Relaxed crystal structures

Li2FeO2 (Immm), relaxed in r2SCAN+U:
{"group": "Immm", "cell": {"a": 2.923, "b": 3.663, "c": 9.558}, "sites": [["Li", "4i", 0, 0, 0.2859], ["Fe", "2a", 0, 0, 0], ["O", "4j", 0.5, 0, 0.1456]]}

Li2FeO2 (P42/nmc), relaxed in r2SCAN+U:
{"group": "P4_2/nmc", "origin": 1, "cell": {"a": 3.333, "c": 8.936}, "sites": [["Fe", "2a", 0, 0, 0], ["Li", "4c", 0, 0, 0.2819], ["O", "4d", 0, 0.5, 0.1306]]}

Li2MnFeO4 (Imma), relaxed in r2SCAN+U:
{"group": "Imma", "cell": {"a": 5.814, "b": 5.74, "c": 8.773}, "sites": [["Li", "4a", 0, 0, 0], ["Li", "4d", 0.25, 0.25, 0.75], ["Mn", "4b", 0, 0, 0.5], ["Fe", "4c", 0.25, 0.25, 0.25], ["O", "8h", 0, 0.0102, 0.2458], ["O", "8i", 0.2261, 0.25, 0.4906]]}

Li2FeCrO4 (Imma), relaxed in r2SCAN+U:
{"group": "Imma", "cell": {"a": 5.878, "b": 5.871, "c": 8.264}, "sites": [["Li", "4a", 0, 0, 0], ["Li", "4d", 0.25, 0.25, 0.75], ["Cr", "4b", 0, 0, 0.5], ["Fe", "4c", 0.25, 0.25, 0.25], ["O", "8h", 0, 0.0115, 0.2579], ["O", "8i", 0.2316, 0.25, 0.4954]]}

Li4Fe3CrO8 (Pmma), relaxed in r2SCAN+U:
{"group": "Pmma", "cell": {"a": 5.89, "b": 5.896, "c": 8.313}, "sites": [["Li", "2d", 0, 0.5, 0.5], ["Li", "2a", 0, 0, 0], ["Li", "4k", 0.25, 0.2489, 0.7488], ["Cr", "2c", 0, 0, 0.5], ["Fe", "2b", 0, 0.5, 0], ["Fe", "4k", 0.25, 0.249, 0.2521], ["O", "4i", 0.012, 0, 0.2598], ["O", "4j", 0.5121, 0.5, 0.7543], ["O", "4k", 0.25, 0.2304, 0.4954], ["O", "4k", 0.25, 0.2617, 0.0062]]}

Li4CoFe3O8 (Pmma), relaxed in r2SCAN+U:
{"group": "Pmma", "cell": {"a": 5.894, "b": 5.893, "c": 8.356}, "sites": [["Li", "2d", 0, 0.5, 0.5], ["Li", "2a", 0, 0, 0], ["Li", "4k", 0.25, 0.2474, 0.7493], ["Co", "2c", 0, 0, 0.5], ["Fe", "2b", 0, 0.5, 0], ["Fe", "4k", 0.25, 0.2487, 0.2501], ["O", "4i", 0.0127, 0, 0.2555], ["O", "4j", 0.5124, 0.5, 0.7549], ["O", "4k", 0.25, 0.2323, 0.4947], ["O", "4k", 0.25, 0.2623, 0.006]]}

Li4CoFe3O8 (Pmma), relaxed in r2SCAN:
{"group": "Pmma", "cell": {"a": 5.812, "b": 5.86, "c": 8.221}, "sites": [["Li", "2d", 0, 0.5, 0.5], ["Li", "2a", 0, 0, 0], ["Li", "4k", 0.25, 0.244, 0.7451], ["Co", "2c", 0, 0, 0.5], ["Fe", "2b", 0, 0.5, 0], ["Fe", "4k", 0.25, 0.2475, 0.2547], ["O", "4i", 0.0087, 0, 0.2646], ["O", "4j", 0.5123, 0.5, 0.752], ["O", "4k", 0.25, 0.2209, 0.4978], ["O", "4k", 0.25, 0.2606, 0.0076]]}

Li4Fe3CrO8 (P-4m2), relaxed in r2SCAN+U:
{"group": "P-4m2", "cell": {"a": 4.032, "c": 8.706}, "sites": [["Cr", "1a", 0, 0, 0], ["Fe", "1c", 0.5, 0.5, 0.5], ["Fe", "2g", 0, 0.5, 0.2477], ["Li", "1d", 0, 0, 0.5], ["Li", "1b", 0.5, 0.5, 0], ["Li", "2g", 0, 0.5, 0.7567], ["O", "2e", 0, 0, 0.228], ["O", "2f", 0.5, 0.5, 0.2666], ["O", "2g", 0, 0.5, 0.014], ["O", "2g", 0, 0.5, 0.4803]]}

Li4Fe3CrO8 (C222), relaxed in r2SCAN+U:
{"group": "C222", "cell": {"a": 5.707, "b": 8.688, "c": 5.709}, "sites": [["Cr", "2a", 0, 0, 0], ["Fe", "2c", 0.5, 0, 0.5], ["Fe", "4k", 0.25, 0.25, 0.7514], ["Li", "2b", 0, 0.5, 0], ["Li", "2d", 0, 0, 0.5], ["Li", "4k", 0.25, 0.25, 0.2499], ["O", "4g", 0, 0.2298, 0], ["O", "4h", 0, 0.2683, 0.5], ["O", "8l", 0.248, 0.0168, 0.7527]]}
